Relaxed structures: I-43d Y2C3(110) on F-43m NiMnSb(110)

1 cell of Y2C3(110) on 2 of NiMnSb(110), with [1-11] along [1-1-2]; the film is strained by +0.9% and +0.9% in the plane and −0.3% along its normal. The learned potential PET-MAD placed the film on the substrate, for up to three pairs of terminations. DFT then relaxed up to 6 Å on each side of the interface, with the rest of the substrate held and the rest of the film rigid, and the same atoms of each slab alone.

The interface (24 C, 12 Mn, 12 Ni, 12 Sb and 16 Y atoms), relaxed in r2SCAN+rVV10:
76
Lattice="4.1483 5.8666 0 -4.1483 5.8666 0 0 0 38.4" pbc="T T F"
Ni 0 1.467 7.446
Mn -2.074 2.933 7.446
Mn 2.074 2.933 7.446
Sb -2.074 5.867 7.446
Sb 2.074 5.867 7.446
Ni 0 7.333 7.446
Mn 0 0 9.52
Sb 0 2.933 9.52
Ni -2.074 4.4 9.52
Ni 2.074 4.4 9.52
Mn 0 5.867 9.52
Sb 0 8.8 9.52
Ni 0 1.467 11.594
Mn -2.074 2.933 11.594
Mn 2.074 2.933 11.594
Sb -2.074 5.867 11.594
Sb 2.074 5.867 11.594
Ni 0 7.333 11.594
Mn -0.004 0.006 13.681
Sb -0.014 2.939 13.677
Ni -2.094 4.404 13.691
Ni 2.072 4.405 13.667
Mn -0.019 5.847 13.671
Sb -0.009 8.799 13.652
Mn 2.049 2.949 15.725
Sb 2.097 5.891 15.749
Ni -0.037 7.289 15.669
Ni -0.011 1.5 15.765
Sb -2.156 5.841 15.823
Mn 2.053 8.816 15.789
Mn -0.047 5.753 17.659
Sb -0.071 8.677 17.718
Sb -0.006 3.043 17.815
Ni 2.109 4.488 17.818
Mn 0.054 0.296 18.054
Ni -2.177 4.425 18.055
Y 1.741 7.196 19.917
C 0.012 0.853 20.175
Y -0.493 10.16 20.204
Y -1.749 6.587 20.423
C -0.182 1.862 21.029
C 0.455 4.947 21.485
C 1.722 5.256 21.46
C 0.326 8.33 21.587
Y -1.559 3.645 22.251
C 0 9.148 22.623
Y 1.657 3.111 22.849
C -2.056 6.217 22.82
Y 3.79 6.067 22.863
Y 0.358 6.592 23.407
C -2.053 5.523 23.985
C -0.326 2.249 24.213
C -1.643 2.405 24.442
C 2.006 4.905 24.527
Y 0.469 9.542 25.126
C 2.102 3.912 25.423
Y -0.377 4.317 25.699
Y -2.447 7.249 25.745
C -0.005 6.888 26.023
Y 2.502 6.661 26.285
C 0.179 7.818 26.958
C 0.428 10.895 27.241
C -2.385 5.26 27.367
C 0.07 2.523 27.473
Y 2.537 3.779 27.884
C 0.11 3.224 28.615
C 2.054 6.27 28.634
Y -0.48 6.03 28.654
Y 1.597 8.972 28.718
Y 0.344 0.648 29.183
C 1.87 5.585 29.729
C -0.627 8.349 29.817
C -1.786 7.822 29.919
C -2.403 4.993 30.46
Y 0.907 3.748 30.77
C -1.348 4.465 30.897

The strained slab of I-43d Y2C3(110) alone (24 C and 16 Y atoms), relaxed in r2SCAN+rVV10:
40
Lattice="4.1483 5.8666 0 -4.1483 5.8666 0 0 0 24" pbc="T T F"
Y 1.583 6.991 6.629
Y -0.495 9.986 6.594
C -0.147 0.641 6.798
Y -1.803 6.556 7.161
C 1.514 4.717 7.411
C -0.298 1.759 7.491
C 0.292 5.071 7.791
C 0.357 8.291 8.09
Y -1.659 3.587 8.809
C -0.082 9.25 8.999
Y 1.609 3.131 9.316
Y 3.805 5.95 9.409
C -2.093 6.327 9.497
Y 0.292 6.571 9.896
C -2.129 5.442 10.54
C -0.427 2.171 10.733
C 2.413 8.236 10.945
C 1.922 4.872 10.985
Y 0.391 9.504 11.646
C 2.023 3.885 11.912
Y -0.455 4.29 12.188
Y -2.526 7.222 12.234
C -0.084 6.861 12.512
Y 2.423 6.634 12.774
C 0.101 7.791 13.447
C 0.349 10.868 13.731
C -2.464 5.232 13.856
C -0.008 2.496 13.962
Y 2.458 3.752 14.373
C 0.032 3.197 15.104
Y -0.558 6.003 15.143
C 1.976 6.242 15.123
Y 1.518 8.945 15.207
Y 0.265 0.621 15.672
C 1.791 5.558 16.218
C -0.705 8.321 16.306
C -1.864 7.795 16.408
C -2.482 4.966 16.949
Y 0.828 3.721 17.259
C -1.427 4.437 17.386

The interface (24 C, 12 Mn, 12 Ni, 12 Sb and 16 Y atoms), relaxed in r2SCAN+rVV10:
76
Lattice="4.1483 5.8666 0 -4.1483 5.8666 0 0 0 36" pbc="T T F"
Ni 0 1.467 6.563
Mn -2.074 2.933 6.563
Mn 2.074 2.933 6.563
Sb -2.074 5.867 6.563
Sb 2.074 5.867 6.563
Ni 0 7.333 6.563
Mn 0 0 8.637
Sb 0 2.933 8.637
Ni -2.074 4.4 8.637
Ni 2.074 4.4 8.637
Mn 0 5.867 8.637
Sb 0 8.8 8.637
Ni 0 1.467 10.712
Mn -2.074 2.933 10.712
Mn 2.074 2.933 10.712
Sb -2.074 5.867 10.712
Sb 2.074 5.867 10.712
Ni 0 7.333 10.712
Sb 0.036 2.953 12.78
Ni -2.046 4.401 12.764
Ni 2.109 4.42 12.828
Mn -4.137 5.879 12.787
Mn 0.057 5.884 12.807
Sb 0.025 8.807 12.795
Ni 0.087 1.485 14.829
Sb -2.008 5.89 14.782
Mn -2.017 2.943 14.851
Ni 0.053 7.351 14.898
Mn -1.994 8.874 14.919
Sb 2.144 5.905 14.956
Sb 0.169 3.037 16.845
Ni -2.013 4.391 16.89
Mn -0.101 5.961 17.019
Mn -3.824 6.056 16.998
Sb -0.001 8.905 16.952
Ni 2.211 4.699 17.262
C -2.124 5.973 18.143
Y 2.15 7.504 18.512
C -1.105 6.094 18.946
C 2.634 5.028 18.989
C 0.272 2.861 19.73
C -0.904 3.386 19.872
Y -2.938 4.571 20.093
C 2.914 5.402 20.203
Y -1.679 8.076 20.623
Y 0.452 5.29 20.711
C 0.924 7.765 21.024
Y -0.769 1.565 21.541
C 0.57 8.779 21.851
C -1.527 6.049 22.1
C -2.867 6.152 22.068
C 1.267 3.417 22.399
Y -0.733 10.411 23.072
C 0.847 4.281 23.31
Y -1.629 4.117 23.648
Y 0.447 7.02 23.595
C 2.914 7.247 23.869
Y -2.832 7.518 24.225
C 3.08 6.332 24.833
C -0.834 9.03 25.092
C 0.517 8.963 25.127
C -1.425 5.846 25.333
Y 1.319 4.523 25.926
C -1.154 4.953 26.324
Y -3.653 5.197 26.406
Y 2.478 8.043 26.457
C 0.75 2.142 26.912
Y -0.767 7.603 27.064
C 1.334 2.956 27.866
C 1.137 6.022 28.204
C 2.404 6.386 28.328
C 0.686 9.373 28.336
Y -0.797 4.535 28.564
C 0.822 10.55 28.915
Y 0.403 1.134 29.166
Y 2.562 4.192 29.309

The strained slab of I-43d Y2C3(110) alone (24 C and 16 Y atoms), relaxed in r2SCAN+rVV10:
40
Lattice="4.1483 5.8666 0 -4.1483 5.8666 0 0 0 24" pbc="T T F"
C -0.337 6.811 6.585
Y 1.877 7.618 6.704
C -1.407 6.312 7.028
C -0.754 3.521 7.493
C 0.403 2.99 7.594
C 2.838 5.819 7.801
Y -2.824 4.75 8.269
C 3.01 4.862 8.651
Y -1.523 8.192 8.705
Y 0.509 5.303 8.801
C 1.071 8.114 8.871
Y -0.639 1.796 9.581
C 0.945 8.83 10.026
C -1.431 6.105 10.139
C -2.759 6.346 10.144
C 0.881 3.554 10.594
Y -0.686 10.485 11.177
C 1.01 4.516 11.5
Y -1.483 4.172 11.717
Y 0.595 7.11 11.72
C 3.046 7.319 11.978
Y -2.699 7.59 12.334
C 3.213 6.404 12.942
C 0.65 9.035 13.236
C -0.701 9.102 13.201
C -1.292 5.918 13.442
Y 1.451 4.595 14.035
C -1.022 5.025 14.433
Y -3.521 5.269 14.515
Y -1.538 2.249 14.566
C 0.883 2.213 15.02
Y -0.635 7.675 15.173
C 1.467 3.028 15.975
C 1.269 6.093 16.313
C 2.537 6.458 16.437
C 0.819 9.445 16.445
Y -0.664 4.606 16.673
C -3.194 4.755 17.024
Y 0.535 1.206 17.275
Y 2.694 4.264 17.418

The interface (24 C, 12 Mn, 12 Ni, 12 Sb and 16 Y atoms), relaxed in r2SCAN+rVV10:
76
Lattice="4.1483 5.8666 0 -4.1483 5.8666 0 0 0 38.4" pbc="T T F"
Ni 0 1.467 7.435
Mn -2.074 2.933 7.435
Mn 2.074 2.933 7.435
Sb -2.074 5.867 7.435
Sb 2.074 5.867 7.435
Ni 0 7.333 7.435
Mn 0 0 9.509
Sb 0 2.933 9.509
Ni -2.074 4.4 9.509
Ni 2.074 4.4 9.509
Mn 0 5.867 9.509
Sb 0 8.8 9.509
Ni 0 1.467 11.583
Mn -2.074 2.933 11.583
Mn 2.074 2.933 11.583
Sb -2.074 5.867 11.583
Sb 2.074 5.867 11.583
Ni 0 7.333 11.583
Ni -2.08 4.402 13.639
Sb 0.002 2.939 13.653
Ni 2.074 4.393 13.672
Mn 0.012 5.864 13.664
Mn 4.134 5.868 13.656
Sb -0.007 8.803 13.655
Ni -0.03 1.469 15.719
Mn -2.072 2.952 15.686
Sb -2.096 5.925 15.675
Ni 0.023 7.318 15.716
Mn 2.068 2.948 15.799
Sb 2.083 5.831 15.775
Ni -2.095 4.532 17.715
Sb -0.106 2.965 17.765
Mn 0.005 5.828 17.794
Sb 0.117 8.748 17.786
Mn 4.089 5.921 17.888
Ni 2.09 4.375 17.983
C 2.729 5.009 19.586
Y -2.112 7.746 19.625
Y -2.486 4.189 20.308
C 3.446 5.388 20.59
C -0.753 2.488 21.254
C 0.449 2.958 21.279
C -1.342 5.974 21.362
Y 1.338 7.086 21.891
C -1.131 7.161 21.899
Y -1.551 9.479 22.524
Y -3.659 6.481 22.584
C 0.999 9.703 22.793
Y -0.686 4.213 23.164
C 2.615 5.834 23.726
C 0.789 8.772 23.73
C 1.284 5.552 23.821
C 1.238 2.396 24.212
Y -0.673 7.105 24.869
C 0.965 1.437 25.118
Y 2.644 7.663 25.363
Y 0.573 10.595 25.409
C -1.092 4.341 25.682
Y 1.365 4.122 25.946
C -1.165 5.318 26.594
C -0.766 8.424 26.903
C 2.971 5.8 27.024
C 0.57 8.652 26.989
Y -2.704 7.046 27.635
C 3.098 6.619 28.084
Y 0.608 6.467 28.228
Y -1.607 3.548 28.265
C 0.893 4.139 28.791
Y -0.77 9.954 28.795
C 0.675 2.988 29.489
C -2.97 5.302 29.59
C -1.76 5.683 29.831
C 1.381 8.142 30.126
Y -0.495 1.193 30.318
C 1.044 7.08 30.754
Y 0.155 4.887 30.973

The strained slab of I-43d Y2C3(110) alone (24 C and 16 Y atoms), relaxed in r2SCAN+rVV10:
40
Lattice="4.1483 5.8666 0 -4.1483 5.8666 0 0 0 25.6" pbc="T T F"
Y -1.843 7.884 7.177
C -1.131 10.106 7.557
Y -2.699 4.109 7.81
C 3.411 5.316 8.131
C 0.373 2.699 8.35
C -0.881 2.495 8.571
C -1.509 5.909 8.594
C -1.123 6.946 9.372
Y 1.312 7.119 9.407
Y -3.664 6.506 9.948
Y -1.515 9.415 10.02
C 0.992 9.646 10.205
Y -0.707 4.241 10.477
C 1.308 5.499 11.227
C 2.64 5.766 11.189
C 0.736 8.761 11.198
C 1.129 2.375 11.609
Y -0.719 7.072 12.275
C 0.927 1.505 12.609
Y 2.614 7.663 12.772
Y 0.544 10.595 12.818
C -1.122 4.34 13.092
Y 1.336 4.121 13.355
C -1.195 5.318 14.003
C -0.795 8.423 14.312
C 2.942 5.8 14.433
C 0.54 8.652 14.398
Y -2.733 7.046 15.044
C 3.069 6.618 15.493
Y 0.579 6.467 15.637
Y -1.637 3.548 15.674
C 0.864 4.138 16.2
Y -0.8 9.954 16.204
C 0.646 2.987 16.899
C -2.999 5.301 16.999
C -1.79 5.683 17.24
C 1.352 8.141 17.536
Y -0.525 1.192 17.727
C 1.015 7.079 18.163
Y 0.125 4.887 18.383
